Relaxed structures from a DFT study of Al at the Σ5 (310)[001] symmetric tilt grain boundary in fcc Ir

They can include metastable forms and reference structures, such as a clean host or a free molecule. Learned potentials proposed many of the starting structures, and made any amorphous part.

A bicrystal and its third vector (Ir176), relaxed in r2SCAN:
176
Lattice="7.69 6.0794 0 -7.69 6.0794 0 0 0 27.5565" pbc="T T T"
Ir -0.961 2.527 0.591
Ir 2.884 2.527 0.591
Ir -0.961 8.606 0.591
Ir 2.884 8.606 0.591
Ir -6.729 6.672 1.088
Ir -2.884 6.672 1.088
Ir 0.961 6.672 1.088
Ir 4.806 6.672 1.088
Ir -4.806 4.866 1.81
Ir -0.961 4.866 1.81
Ir 2.884 4.866 1.81
Ir -0.961 10.946 1.81
Ir -2.884 3.018 2.315
Ir 0.961 3.018 2.315
Ir -2.884 9.097 2.315
Ir 0.961 9.097 2.315
Ir -0.961 1.222 2.915
Ir -4.806 7.302 2.915
Ir -0.961 7.302 2.915
Ir 2.884 7.302 2.915
Ir -6.729 5.448 3.539
Ir -2.884 5.448 3.539
Ir 0.961 5.448 3.539
Ir 4.806 5.448 3.539
Ir -0.961 3.638 4.187
Ir 2.884 3.638 4.187
Ir -0.961 9.717 4.187
Ir 2.884 9.717 4.187
Ir 0.961 1.825 4.754
Ir -2.884 7.904 4.754
Ir 0.961 7.904 4.754
Ir 4.806 7.904 4.754
Ir -4.806 6.073 5.359
Ir -0.961 6.073 5.359
Ir 2.884 6.073 5.359
Ir 6.729 6.073 5.359
Ir -2.884 4.26 5.976
Ir 0.961 4.26 5.976
Ir 4.806 4.26 5.976
Ir 0.961 10.34 5.976
Ir -0.961 2.417 6.605
Ir 2.884 2.417 6.605
Ir -0.961 8.496 6.605
Ir 2.884 8.496 6.605
Ir -6.729 6.702 7.173
Ir -2.884 6.702 7.173
Ir 0.961 6.702 7.173
Ir 4.806 6.702 7.173
Ir -4.806 4.859 7.803
Ir -0.961 4.859 7.803
Ir 2.884 4.859 7.803
Ir -0.961 10.938 7.803
Ir -2.884 3.046 8.419
Ir 0.961 3.046 8.419
Ir -2.884 9.126 8.419
Ir 0.961 9.126 8.419
Ir -0.961 1.215 9.024
Ir -4.806 7.294 9.024
Ir -0.961 7.294 9.024
Ir 2.884 7.294 9.024
Ir -6.729 5.481 9.591
Ir -2.884 5.481 9.591
Ir 0.961 5.481 9.591
Ir 4.806 5.481 9.591
Ir -0.961 3.671 10.239
Ir 2.884 3.671 10.239
Ir -0.961 9.751 10.239
Ir 2.884 9.751 10.239
Ir 0.961 1.817 10.863
Ir -2.884 7.897 10.863
Ir 0.961 7.897 10.863
Ir 4.806 7.897 10.863
Ir -4.806 6.102 11.464
Ir -0.961 6.102 11.464
Ir 2.884 6.102 11.464
Ir 6.729 6.102 11.464
Ir -2.884 4.253 11.968
Ir 0.961 4.253 11.968
Ir 4.806 4.253 11.968
Ir 0.961 10.332 11.968
Ir -0.961 2.447 12.69
Ir 2.884 2.447 12.69
Ir -0.961 8.527 12.69
Ir 2.884 8.527 12.69
Ir -6.729 6.593 13.187
Ir -2.884 6.593 13.187
Ir 0.961 6.593 13.187
Ir 4.806 6.593 13.187
Ir -2.884 3.553 14.37
Ir 0.961 3.553 14.37
Ir -2.884 9.632 14.37
Ir 0.961 9.632 14.37
Ir -4.806 5.487 14.866
Ir -0.961 5.487 14.866
Ir 2.884 5.487 14.866
Ir 6.729 5.487 14.866
Ir 0.961 1.213 15.589
Ir -2.884 7.292 15.589
Ir 0.961 7.292 15.589
Ir 4.806 7.292 15.589
Ir -0.961 3.062 16.093
Ir 2.884 3.062 16.093
Ir -0.961 9.141 16.093
Ir 2.884 9.141 16.093
Ir -2.884 4.857 16.694
Ir 0.961 4.857 16.694
Ir 4.806 4.857 16.694
Ir 0.961 10.936 16.694
Ir -4.806 6.711 17.317
Ir -0.961 6.711 17.317
Ir 2.884 6.711 17.317
Ir 6.729 6.711 17.317
Ir -2.884 2.442 17.965
Ir 0.961 2.442 17.965
Ir -2.884 8.521 17.965
Ir 0.961 8.521 17.965
Ir -4.806 4.254 18.533
Ir -0.961 4.254 18.533
Ir 2.884 4.254 18.533
Ir -0.961 10.334 18.533
Ir -6.729 6.086 19.137
Ir -2.884 6.086 19.137
Ir 0.961 6.086 19.137
Ir 4.806 6.086 19.137
Ir -0.961 1.819 19.754
Ir -4.806 7.898 19.754
Ir -0.961 7.898 19.754
Ir 2.884 7.898 19.754
Ir -2.884 3.663 20.383
Ir 0.961 3.663 20.383
Ir -2.884 9.742 20.383
Ir 0.961 9.742 20.383
Ir -4.806 5.457 20.951
Ir -0.961 5.457 20.951
Ir 2.884 5.457 20.951
Ir 6.729 5.457 20.951
Ir 0.961 1.221 21.581
Ir -2.884 7.3 21.581
Ir 0.961 7.3 21.581
Ir 4.806 7.3 21.581
Ir -0.961 3.033 22.198
Ir 2.884 3.033 22.198
Ir -0.961 9.113 22.198
Ir 2.884 9.113 22.198
Ir -2.884 4.865 22.802
Ir 0.961 4.865 22.802
Ir 4.806 4.865 22.802
Ir 0.961 10.944 22.802
Ir -4.806 6.677 23.369
Ir -0.961 6.677 23.369
Ir 2.884 6.677 23.369
Ir 6.729 6.677 23.369
Ir -2.884 2.408 24.018
Ir 0.961 2.408 24.018
Ir -2.884 8.488 24.018
Ir 0.961 8.488 24.018
Ir -4.806 4.262 24.641
Ir -0.961 4.262 24.641
Ir 2.884 4.262 24.641
Ir -0.961 10.342 24.641
Ir -6.729 6.057 25.242
Ir -2.884 6.057 25.242
Ir 0.961 6.057 25.242
Ir 4.806 6.057 25.242
Ir -0.961 1.827 25.746
Ir -4.806 7.906 25.746
Ir -0.961 7.906 25.746
Ir 2.884 7.906 25.746
Ir -2.884 3.632 26.468
Ir 0.961 3.632 26.468
Ir -2.884 9.712 26.468
Ir 0.961 9.712 26.468
Ir -4.806 5.566 26.965
Ir -0.961 5.566 26.965
Ir 2.884 5.566 26.965
Ir 6.729 5.566 26.965

A bicrystal and its third vector (Ir44), relaxed in r2SCAN:
{"group": "Pnma", "cell": {"a": 6.079, "b": 3.845, "c": 27.557}, "sites": [["Ir", "4c", 0.0484, 0.25, 0.3557], ["Ir", "4c", 0.0491, 0.75, 0.0332], ["Ir", "4c", 0.0503, 0.25, 0.5774], ["Ir", "4c", 0.0507, 0.75, 0.8157], ["Ir", "4c", 0.1463, 0.25, 0.8784], ["Ir", "4c", 0.1476, 0.75, 0.5103], ["Ir", "4c", 0.1513, 0.25, 0.0981], ["Ir", "4c", 0.1524, 0.75, 0.2895], ["Ir", "4c", 0.1659, 0.75, 0.7285], ["Ir", "4c", 0.2467, 0.25, 0.666], ["Ir", "4c", 0.2492, 0.75, 0.9444]]}
